Relaxed structures from a DFT study of an O vacancy near the interface of amorphous HfO2 on amorphous InGaZnO4

They can include metastable forms and reference structures, such as a clean host or a free molecule. Learned potentials proposed many of the starting structures, and made any amorphous part.

A reaction's end (Ga20H2Hf40In20O159Zn20), relaxed in HSE06:
261
Lattice="11 0 0 0 11 0 0 0 26.3517" pbc="T T T"
O 6.088 8.45 0.15
In 1.706 9.344 0.265
O 4.354 5.784 0.426
O 5.24 0.158 0.519
O 3.448 8.335 0.646
H 8.521 3.438 0.693
Ga 0.734 4.289 0.72
In 9.823 1.744 0.878
O 10.286 5.535 0.859
Zn 5.155 2.09 1.078
O 0.201 7.921 1.146
H 8.486 3.318 1.447
O 7.77 9.902 1.497
Zn 6.907 7.354 1.569
O 7.2 5.332 1.708
In 4.868 9.586 1.807
In 1.901 1.046 1.927
O 0.576 2.753 1.938
In 9.701 9.345 1.898
O 0.703 10.303 1.884
Zn 7.259 0.671 2.02
O 1.774 5.371 1.963
In 3.62 6.618 2.17
O 3.58 2.221 2.276
O 8.693 7.424 2.314
Ga 9.025 5.514 2.374
O 6.561 2.432 2.469
Ga 0.709 6.819 2.562
O 9.178 1.169 2.808
O 5.332 7.747 2.784
O 3.236 10.497 2.812
Zn 2.814 3.835 2.942
Zn 6.143 4.235 2.995
O 2.07 7.906 3.073
O 5.859 10.857 3.398
O 4.423 4.911 3.487
Ga 1.713 9.674 3.594
Zn 4.261 0.98 3.733
In 10.839 3.957 3.807
O 10.52 6.251 3.81
Zn 8.067 2.379 4.001
O 10.134 9.365 3.961
O 1.222 0.584 4.112
In 10.18 0.396 4.625
O 1.803 4.067 4.577
O 7.598 6.017 4.568
In 9.045 7.65 4.607
In 5.708 7.181 4.766
Ga 6.797 10.381 4.875
O 3.603 6.837 4.997
O 7.192 8.646 5.043
O 6.726 3.3 5.086
O 10.179 2.593 5.247
O 8.138 0.649 5.298
O 3.696 1.758 5.411
O 2.054 9.443 5.445
In 3.496 4.833 5.553
Ga 7.204 4.85 5.934
In 1.992 0.634 6.115
Zn 5.375 2.177 6.13
Ga 2.954 8.027 6.181
O 5.912 0.101 6.342
O 5.566 5.614 6.329
O 10.949 10.747 6.525
O 9.822 7.561 6.571
O 4.702 8.474 6.758
Zn 0.33 8.802 6.82
Ga 10.607 3.058 6.974
Ga 7.703 0.972 7.133
O 8.282 4.904 7.429
O 1.76 7.447 7.428
O 0.012 4.775 7.473
Ga 4.838 10.146 7.494
O 0.971 1.928 7.629
O 3.219 4.511 7.581
Ga 9.705 6.108 7.634
O 6.441 2.242 7.738
Zn 5.518 6.965 7.744
O 3.1 10.722 7.722
O 9.161 2.174 7.805
Zn 1.683 5.621 8.13
O 8.426 10.599 8.116
In 10.366 0.397 8.457
O 7.153 7.278 8.71
O 0.557 9.549 8.874
In 7.772 3.466 8.95
O 5.723 10.406 9.053
Zn 2.01 2.269 9.178
Ga 4.162 4.54 9.263
O 4.473 6.433 9.273
In 7.528 9.185 9.283
Ga 2.341 10 9.275
O 10.217 6.671 9.374
Zn 5.482 1.389 9.467
O 3.914 2.689 9.551
O 6.076 4.485 10.011
O 3.603 8.905 10.017
O 2.369 5.396 10.128
Ga 10.865 8.334 10.096
O 2.139 0.474 10.295
O 7.153 1.962 10.303
O 10.071 0.923 10.418
O 8.97 3.968 10.636
In 6.298 6.592 10.562
Ga 3.13 7.136 10.558
O 9.239 9.027 10.62
Ga 9.594 5.689 10.819
O 1.338 2.755 10.962
O 1.368 7.897 11.077
O 6.447 8.763 11.093
Ga 4.888 9.836 11.109
O 5.015 0.662 11.307
In 8.304 0.672 11.376
Zn 0.633 0.626 11.563
In 3.372 1.846 11.575
O 8.143 6.438 11.636
Zn 6.769 3.364 11.71
Ga 1.688 4.406 11.651
O 10.978 5.201 11.919
O 4.522 6.731 11.881
O 3.478 3.914 12.153
In 9.848 3.235 12.479
In 8.563 8.456 12.559
O 0.277 9.949 12.553
O 4.219 9.413 12.793
O 7.931 2.173 12.897
Ga 4.447 5.221 12.895
Ga 1.042 8.327 12.96
O 8.024 10.508 13.008
O 10.782 1.574 13.204
O 6.169 4.53 13.158
O 2.642 1.025 13.325
O 1.999 6.703 13.444
O 10.375 7.489 13.352
Zn 5.521 8.275 13.499
O 1.173 3.928 13.599
Zn 7.741 5.805 13.722
O 7.22 7.645 13.855
O 9.384 4.612 13.989
Zn 10.315 10.723 13.963
Hf 0.22 5.734 14.125
Zn 3.265 10.332 14.152
Hf 1.443 2.134 14.467
Hf 7.425 0.963 14.619
O 4.253 5.52 14.72
O 1.845 8.862 14.735
O 5.661 2.258 15.085
Hf 2.987 7.149 15.258
O 4.716 8.214 15.333
Hf 5.663 4.236 15.404
O 8.975 10.877 15.361
O 0.686 0.315 15.5
O 8.451 2.351 15.694
O 7.342 5.188 15.665
O 6.097 10.832 15.731
O 1.65 5.676 15.813
O 2.893 2.618 15.851
O 0.111 2.786 15.933
O 10.204 6.009 15.911
O 3.353 10.744 16.06
Hf 9.19 4.265 16.18
Hf 10.011 1.151 16.544
Hf 4.54 1.257 16.537
Hf 1.329 9.74 16.715
Hf 5.857 9.033 16.776
O 7.524 8.026 16.923
O 2.416 7.86 17.13
O 10.823 8.254 17.115
O 5.4 4.288 17.343
Hf 0.611 6.406 17.432
Hf 1.78 3.342 17.483
O 10.899 4.333 17.642
O 10.507 10.597 17.782
O 8.316 4.604 17.941
O 5.112 7.414 17.919
O 5.878 1.479 18.048
Hf 6.756 6.098 18.149
Hf 9.057 8.738 18.112
O 9.34 1.953 18.262
O 3.494 2.274 18.264
O 2.271 10.257 18.36
O 2.119 5.137 18.542
O 5.119 9.931 18.512
O 7.973 10.383 18.53
O 1.053 1.98 18.668
Hf 3.565 8.502 19.014
Hf 5.24 3.218 19.164
O 8.146 7.177 19.189
Hf 9.841 3.733 19.271
O 10.612 6.143 19.303
Hf 9.703 0.378 19.612
Hf 6.335 0.254 19.73
Hf 2.583 0.84 19.689
O 5.85 5.295 19.7
O 1.694 7.76 19.685
O 10.007 8.986 19.93
O 6.864 2.528 20.186
O 4.589 1.277 20.375
Hf 1.391 5.752 20.361
O 8.648 4.752 20.486
O 0.553 0.156 20.597
O 3.026 9.927 20.617
O 9.752 2.155 20.68
O 0.417 4.03 20.711
O 4.279 7.599 20.657
O 4.188 3.829 20.801
O 8.133 0.141 20.896
Hf 9.275 6.644 20.883
Hf 0.817 9.112 21.012
O 2.296 1.991 21.393
O 6.011 9.91 21.434
Hf 4.674 5.73 21.595
Hf 7.562 3.579 21.745
O 0.173 7.001 21.73
Hf 0.388 2.217 21.847
O 7.945 7.79 21.854
O 2.557 5.922 21.974
Hf 4.152 2.343 22.328
O 6.505 5.213 22.288
Hf 4.203 9.238 22.257
Hf 7.907 9.732 22.348
O 10.124 9.484 22.519
O 2.091 8.687 22.595
O 8.942 5.551 22.801
O 4.085 0.251 22.861
O 6.219 2.428 22.894
O 8.875 2.781 23.107
O 5.081 7.396 23.079
O 4.156 4.279 23.232
O 0.613 0.788 23.419
Hf 1.542 6.957 23.43
O 0.486 3.378 23.494
Hf 7.253 6.709 23.561
O 8.58 0.059 23.955
O 7.241 8.765 24.087
O 3.26 2.117 24.313
Hf 9.716 4.377 24.264
Hf 10.466 10.312 24.3
Hf 7.484 1.896 24.444
O 4.013 9.304 24.494
O 6.181 0.313 24.596
O 0.113 5.974 24.568
O 2.964 6.376 24.693
Hf 4.183 0.262 24.896
Hf 1.234 2.044 24.95
O 5.901 5.918 24.913
O 0.663 8.579 24.898
O 8.043 3.716 25.241
Hf 3.906 4.393 25.195
O 8.521 6.404 25.184
Hf 4.592 7.462 25.31
Hf 10.177 7.209 25.849
O 9.338 9.189 25.837
Hf 7.349 10.008 25.775
O 10.942 0.628 25.871
O 5.399 3.199 25.899
O 10.642 3.209 25.861
O 2.155 3.709 26.007
O 2.455 0.377 26.162
Zn 6.722 4.755 26.249
O 8.013 1.07 26.329

A reaction's end (Ga20H2Hf40In20O159Zn20), relaxed in HSE06:
261
Lattice="11 0 0 0 11 0 0 0 26.3517" pbc="T T T"
O 7.907 1.098 0.022
O 6.06 8.461 0.118
In 1.724 9.365 0.235
O 4.354 5.781 0.422
O 5.189 0.155 0.492
Ga 0.845 4.312 0.73
O 3.428 8.316 0.664
O 10.452 5.654 0.772
In 9.581 2.1 0.854
Zn 5.172 2.078 1.068
O 0.194 7.986 1.089
O 7.699 9.858 1.508
Zn 6.927 7.446 1.565
O 7.17 5.411 1.652
H 9.119 3.777 1.818
In 9.701 9.461 1.835
In 4.858 9.599 1.795
O 0.7 10.31 1.829
O 1.854 5.37 1.939
Zn 7.274 0.66 2.039
In 1.818 1.061 1.955
Ga 9.019 5.489 2.026
O 0.603 2.881 2.069
In 3.615 6.643 2.19
O 8.756 7.421 2.247
O 3.569 2.17 2.265
O 6.622 2.489 2.394
Ga 0.626 6.729 2.401
O 9.198 1.088 2.743
O 5.339 7.781 2.772
O 3.201 10.425 2.794
Zn 2.919 3.84 2.917
Zn 6.179 4.279 2.959
O 1.918 7.808 3.107
O 5.844 10.9 3.39
O 4.475 4.953 3.452
O 10.38 5.805 3.475
Ga 1.657 9.603 3.567
Zn 4.171 0.905 3.749
Zn 7.999 2.421 3.948
O 10.166 9.282 3.906
In 0.041 3.798 3.967
O 1.21 0.487 4.066
H 9.044 3.735 4.139
O 7.541 6.003 4.531
In 9.021 7.563 4.469
In 10.162 0.342 4.594
O 1.974 4.136 4.585
In 5.732 7.229 4.761
Ga 6.809 10.407 4.845
O 3.644 6.878 4.949
O 7.241 8.674 4.976
O 6.545 3.286 5.096
O 8.14 0.709 5.26
O 3.641 1.626 5.445
O 10.71 2.349 5.372
O 2.021 9.395 5.437
In 3.627 4.884 5.563
Ga 7.178 4.81 5.891
In 1.911 0.582 6.116
Zn 5.302 2.139 6.156
Ga 2.972 8.021 6.171
O 5.941 0.08 6.341
O 5.583 5.654 6.333
O 9.906 7.401 6.386
O 10.905 10.659 6.503
O 4.721 8.474 6.746
Zn 0.34 8.728 6.733
Ga 7.694 0.963 7.115
Ga 10.692 2.96 7.077
O 8.286 4.867 7.374
O 1.781 7.386 7.396
O 0.055 4.704 7.477
Ga 4.835 10.147 7.487
O 3.28 4.472 7.577
Ga 9.737 6.036 7.565
O 6.431 2.218 7.742
O 3.087 10.673 7.718
O 0.975 1.78 7.778
O 9.159 2.146 7.781
Zn 5.521 6.976 7.76
Zn 1.73 5.571 8.117
O 8.409 10.57 8.085
In 10.357 0.312 8.455
O 7.162 7.271 8.71
In 7.777 3.446 8.927
O 0.577 9.502 8.855
O 5.711 10.392 9.057
Zn 2.066 2.175 9.248
Ga 4.19 4.508 9.268
O 4.484 6.408 9.278
O 10.215 6.637 9.31
In 7.523 9.179 9.288
Ga 2.352 9.961 9.282
Zn 5.502 1.363 9.485
O 3.945 2.66 9.591
O 6.097 4.468 10.005
O 3.618 8.866 10.023
O 2.387 5.354 10.129
Ga 10.876 8.285 10.062
O 7.174 1.95 10.301
O 2.199 0.404 10.36
O 10.079 0.873 10.412
O 8.996 3.94 10.603
In 6.312 6.577 10.562
Ga 3.139 7.102 10.56
O 9.256 8.985 10.595
Ga 9.61 5.662 10.778
O 1.363 2.697 11.008
O 1.368 7.862 11.067
O 6.46 8.751 11.099
Ga 4.889 9.813 11.117
O 5.063 0.636 11.344
In 8.315 0.666 11.385
Zn 0.643 0.604 11.565
In 3.416 1.813 11.628
O 8.166 6.411 11.614
Zn 6.779 3.353 11.703
Ga 1.701 4.368 11.655
O 10.988 5.177 11.896
O 4.535 6.709 11.879
O 3.491 3.889 12.174
In 9.859 3.229 12.473
In 8.581 8.434 12.539
O 0.283 9.938 12.568
O 4.218 9.385 12.797
O 7.935 2.166 12.901
Ga 4.458 5.206 12.9
Ga 1.045 8.314 12.952
O 8.079 10.493 13.018
O 10.776 1.56 13.207
O 6.182 4.519 13.156
O 10.382 7.47 13.341
O 2.665 1.01 13.367
O 2.006 6.697 13.444
Zn 5.53 8.255 13.501
O 1.172 3.916 13.599
Zn 7.757 5.788 13.71
O 7.232 7.625 13.832
O 9.393 4.6 13.987
Zn 10.282 10.713 13.957
Hf 0.226 5.723 14.12
Zn 3.275 10.304 14.165
Hf 1.432 2.118 14.471
Hf 7.428 0.969 14.63
O 4.261 5.517 14.723
O 1.844 8.851 14.741
O 5.661 2.261 15.089
Hf 2.988 7.144 15.262
O 4.72 8.209 15.334
Hf 5.674 4.239 15.408
O 8.968 10.883 15.385
O 0.676 0.314 15.512
O 8.446 2.357 15.708
O 7.353 5.191 15.662
O 6.092 10.834 15.723
O 1.651 5.67 15.815
O 2.882 2.613 15.853
O 0.108 2.79 15.939
O 10.206 6.011 15.901
O 3.356 10.73 16.071
Hf 9.191 4.27 16.187
Hf 4.529 1.259 16.534
Hf 10.01 1.155 16.562
Hf 1.325 9.738 16.716
Hf 5.851 9.041 16.778
O 7.523 8.045 16.929
O 2.41 7.86 17.132
O 10.814 8.262 17.12
O 5.403 4.303 17.345
Hf 0.602 6.413 17.427
Hf 1.771 3.351 17.479
O 10.892 4.343 17.646
O 10.495 10.604 17.803
O 8.316 4.621 17.949
O 5.109 7.422 17.923
O 5.865 1.486 18.041
Hf 9.052 8.758 18.123
Hf 6.755 6.112 18.157
O 9.34 1.972 18.28
O 3.485 2.287 18.262
O 2.26 10.266 18.359
O 2.111 5.152 18.54
O 5.113 9.94 18.511
O 7.967 10.402 18.543
O 1.046 1.988 18.663
Hf 3.562 8.515 19.016
Hf 5.23 3.224 19.157
O 8.137 7.196 19.197
Hf 9.836 3.76 19.285
O 10.604 6.156 19.303
Hf 9.693 0.403 19.629
Hf 6.327 0.265 19.735
Hf 2.576 0.851 19.683
O 5.854 5.301 19.707
O 1.69 7.783 19.685
O 9.994 8.99 19.953
O 6.855 2.532 20.175
O 4.578 1.291 20.37
Hf 1.383 5.774 20.351
O 8.651 4.779 20.51
O 0.545 0.174 20.605
O 3.026 9.94 20.61
O 9.743 2.182 20.709
O 0.421 4.048 20.712
O 4.278 7.611 20.66
O 4.185 3.844 20.796
O 8.121 0.173 20.903
Hf 9.268 6.685 20.896
Hf 0.814 9.132 21.014
O 2.29 2.01 21.38
O 6.003 9.932 21.431
Hf 4.674 5.738 21.592
Hf 7.536 3.595 21.733
O 0.172 7.043 21.722
Hf 0.394 2.244 21.854
O 7.931 7.828 21.86
O 2.554 5.935 21.962
Hf 4.137 2.353 22.323
O 6.505 5.239 22.291
Hf 4.2 9.251 22.255
Hf 7.909 9.775 22.366
O 2.096 8.708 22.581
O 10.082 9.557 22.556
O 4.064 0.251 22.849
O 8.936 5.616 22.824
O 6.187 2.456 22.889
O 5.081 7.414 23.094
O 8.793 2.863 23.151
O 4.152 4.299 23.222
O 0.618 0.824 23.436
Hf 1.56 6.978 23.41
O 0.445 3.402 23.502
Hf 7.25 6.743 23.567
O 8.529 0.137 23.978
O 7.25 8.795 24.097
O 3.256 2.13 24.29
Hf 9.714 4.422 24.278
Hf 10.422 10.421 24.339
Hf 7.4 1.959 24.488
O 0.1 6.047 24.501
O 3.97 9.303 24.511
O 6.135 0.333 24.583
O 2.954 6.366 24.69
Hf 4.139 0.272 24.881
O 5.902 5.896 24.904
O 0.645 8.669 24.867
Hf 1.214 2.071 24.983
Hf 3.956 4.389 25.188
O 8.521 6.415 25.216
Hf 4.578 7.451 25.317
O 8.167 3.664 25.408
O 5.473 3.148 25.831
Hf 10.193 7.306 25.779
O 9.314 9.267 25.848
Hf 7.299 10.045 25.774
O 10.807 0.808 25.902
O 10.729 3.339 25.893
O 2.244 3.664 26.044
O 2.383 0.413 26.128
Zn 6.771 4.739 26.228

A reaction's end (Ga20Hf40In20O159Zn20), relaxed in HSE06:
259
Lattice="11 0 0 0 11 0 0 0 26.3517" pbc="T T T"
O 7.968 1.097 0.006
O 6.097 8.436 0.147
In 1.726 9.33 0.259
O 4.372 5.755 0.429
O 5.235 0.132 0.496
O 3.461 8.313 0.647
Ga 0.789 4.312 0.716
In 9.734 1.891 0.836
O 10.331 5.552 0.861
Zn 5.192 2.074 1.044
O 0.218 7.925 1.133
O 7.759 9.899 1.507
Zn 6.929 7.35 1.565
O 7.224 5.319 1.698
In 4.882 9.578 1.806
In 1.883 1.05 1.909
O 0.603 2.787 1.946
In 9.71 9.364 1.868
O 0.72 10.291 1.874
Zn 7.28 0.672 2.042
O 1.807 5.374 1.965
O 3.597 2.204 2.233
In 3.635 6.611 2.171
Ga 9.038 5.473 2.324
O 8.722 7.411 2.29
O 6.603 2.458 2.402
Ga 0.708 6.808 2.539
O 9.202 1.204 2.766
O 5.348 7.739 2.777
O 3.239 10.488 2.792
Zn 2.856 3.816 2.931
Zn 6.162 4.233 2.984
O 2.062 7.89 3.078
O 5.863 10.87 3.386
O 4.445 4.903 3.483
Ga 1.716 9.667 3.575
Zn 4.25 0.971 3.71
In 10.896 3.933 3.786
O 10.511 6.181 3.763
Zn 8.122 2.449 3.94
O 10.141 9.361 3.936
O 1.227 0.589 4.095
In 10.185 0.396 4.603
O 1.842 4.054 4.567
O 7.602 6.017 4.561
In 9.053 7.635 4.567
In 5.724 7.184 4.763
Ga 6.815 10.387 4.854
O 3.62 6.836 4.984
O 7.209 8.65 5.015
O 6.748 3.297 5.057
O 10.191 2.604 5.226
O 8.153 0.657 5.269
O 3.71 1.748 5.394
O 2.063 9.446 5.428
In 3.523 4.833 5.548
Ga 7.213 4.844 5.923
In 2 0.632 6.099
Zn 5.398 2.168 6.097
Ga 2.963 8.03 6.163
O 5.931 0.1 6.326
O 5.577 5.608 6.325
O 9.841 7.547 6.531
O 10.956 10.748 6.506
O 4.712 8.475 6.743
Zn 0.336 8.802 6.798
Ga 10.619 3.059 6.958
Ga 7.719 0.974 7.107
O 8.292 4.904 7.418
O 1.769 7.448 7.408
O 0.025 4.775 7.456
Ga 4.85 10.149 7.477
O 0.982 1.927 7.614
O 3.229 4.512 7.574
Ga 9.717 6.107 7.612
O 6.455 2.244 7.717
Zn 5.523 6.965 7.736
O 3.11 10.72 7.708
O 9.174 2.175 7.787
Zn 1.694 5.625 8.118
O 8.435 10.6 8.096
In 10.375 0.395 8.442
O 7.157 7.285 8.7
In 7.781 3.463 8.937
O 0.566 9.547 8.858
O 5.729 10.41 9.039
Zn 2.017 2.27 9.166
Ga 4.171 4.541 9.255
O 4.478 6.436 9.265
In 7.533 9.193 9.272
Ga 2.35 10.002 9.262
O 10.222 6.671 9.355
Zn 5.489 1.39 9.454
O 3.922 2.691 9.544
O 6.084 4.488 10.001
O 3.607 8.907 10.012
O 2.374 5.399 10.12
Ga 10.871 8.333 10.081
O 2.142 0.475 10.283
O 7.159 1.963 10.293
O 10.077 0.919 10.404
O 8.976 3.968 10.626
In 6.304 6.597 10.553
Ga 3.134 7.138 10.551
O 9.246 9.026 10.607
Ga 9.599 5.69 10.803
O 1.345 2.756 10.951
O 1.37 7.898 11.07
O 6.455 8.77 11.084
Ga 4.892 9.838 11.105
O 5.018 0.664 11.296
In 8.312 0.678 11.37
Zn 0.636 0.625 11.554
In 3.374 1.848 11.568
Ga 1.69 4.408 11.641
O 8.149 6.44 11.624
Zn 6.775 3.369 11.699
O 10.98 5.203 11.91
O 4.527 6.734 11.873
O 3.479 3.916 12.149
In 9.851 3.241 12.476
In 8.568 8.456 12.546
O 0.282 9.953 12.553
O 4.225 9.417 12.79
O 7.932 2.176 12.892
Ga 4.451 5.223 12.888
Ga 1.042 8.328 12.954
O 8.046 10.511 13.004
O 10.781 1.575 13.195
O 6.173 4.533 13.152
O 2.643 1.028 13.32
O 10.377 7.491 13.347
O 2 6.706 13.44
Zn 5.524 8.277 13.498
O 1.168 3.928 13.593
Zn 7.744 5.806 13.717
O 7.224 7.646 13.844
O 9.384 4.615 13.987
Zn 10.305 10.727 13.955
Hf 0.221 5.736 14.121
Zn 3.264 10.334 14.146
Hf 1.439 2.133 14.462
Hf 7.427 0.968 14.618
O 4.255 5.522 14.714
O 1.845 8.863 14.733
O 5.663 2.262 15.08
Hf 2.988 7.15 15.256
O 4.718 8.214 15.331
Hf 5.665 4.24 15.4
O 8.975 10.884 15.365
O 0.682 0.318 15.502
O 8.45 2.356 15.698
O 7.344 5.193 15.665
O 6.098 10.834 15.725
O 2.889 2.62 15.846
O 1.65 5.678 15.811
O 0.11 2.788 15.931
O 10.206 6.012 15.908
O 3.353 10.745 16.056
Hf 9.191 4.269 16.181
Hf 4.537 1.26 16.529
Hf 10.011 1.154 16.551
Hf 1.327 9.74 16.713
Hf 5.856 9.036 16.776
O 7.527 8.036 16.927
O 2.415 7.861 17.129
O 10.822 8.257 17.12
O 5.398 4.286 17.338
Hf 0.611 6.408 17.432
Hf 1.777 3.345 17.48
O 10.898 4.337 17.641
O 10.502 10.6 17.79
O 8.318 4.611 17.944
O 5.113 7.413 17.917
O 5.87 1.474 18.042
Hf 9.058 8.744 18.12
Hf 6.758 6.102 18.151
O 9.343 1.962 18.272
O 3.489 2.276 18.259
O 2.271 10.259 18.355
O 2.117 5.141 18.542
O 5.12 9.927 18.514
O 7.975 10.39 18.541
O 1.05 1.983 18.666
Hf 3.564 8.502 19.014
Hf 5.234 3.213 19.155
O 8.144 7.181 19.193
Hf 9.845 3.747 19.278
O 10.611 6.14 19.307
Hf 9.698 0.389 19.62
Hf 6.333 0.253 19.735
Hf 2.579 0.84 19.684
O 5.854 5.289 19.699
O 1.693 7.764 19.686
O 10.007 8.978 19.943
O 6.859 2.513 20.172
O 4.581 1.275 20.371
Hf 1.391 5.758 20.362
O 8.65 4.759 20.497
O 0.548 0.16 20.601
O 3.022 9.925 20.615
O 9.744 2.168 20.698
O 0.423 4.032 20.715
O 4.281 7.598 20.659
O 4.189 3.828 20.796
O 8.131 0.149 20.906
Hf 9.275 6.659 20.891
Hf 0.818 9.115 21.019
O 2.292 1.993 21.387
O 6.01 9.915 21.438
Hf 4.679 5.725 21.593
Hf 7.551 3.569 21.729
O 0.176 7.013 21.734
Hf 0.391 2.222 21.852
O 7.944 7.808 21.859
O 2.56 5.924 21.974
Hf 4.146 2.338 22.321
O 6.513 5.213 22.285
Hf 4.205 9.232 22.254
Hf 7.91 9.751 22.369
O 10.11 9.511 22.541
O 2.096 8.686 22.597
O 8.95 5.583 22.81
O 4.075 0.241 22.853
O 6.199 2.434 22.884
O 8.821 2.818 23.136
O 5.096 7.388 23.083
O 4.158 4.281 23.223
O 0.617 0.794 23.43
Hf 1.552 6.957 23.435
O 0.461 3.377 23.504
Hf 7.258 6.715 23.559
O 8.564 0.083 23.988
O 7.25 8.766 24.102
O 3.26 2.113 24.303
Hf 9.704 4.395 24.277
Hf 10.452 10.344 24.326
Hf 7.428 1.939 24.478
O 4.016 9.289 24.494
O 6.169 0.312 24.586
O 0.12 5.986 24.57
O 2.976 6.367 24.693
Hf 4.173 0.251 24.885
O 5.915 5.887 24.914
O 0.658 8.596 24.897
Hf 1.234 2.049 24.96
Hf 3.951 4.378 25.186
O 8.527 6.381 25.194
Hf 4.606 7.445 25.312
O 8.129 3.67 25.355
O 5.467 3.14 25.818
Hf 10.18 7.221 25.846
Hf 7.333 10.021 25.782
O 10.899 0.691 25.892
O 10.672 3.261 25.882
O 9.334 9.2 25.857
O 2.193 3.704 26.002
O 2.433 0.371 26.139
Zn 6.785 4.73 26.251
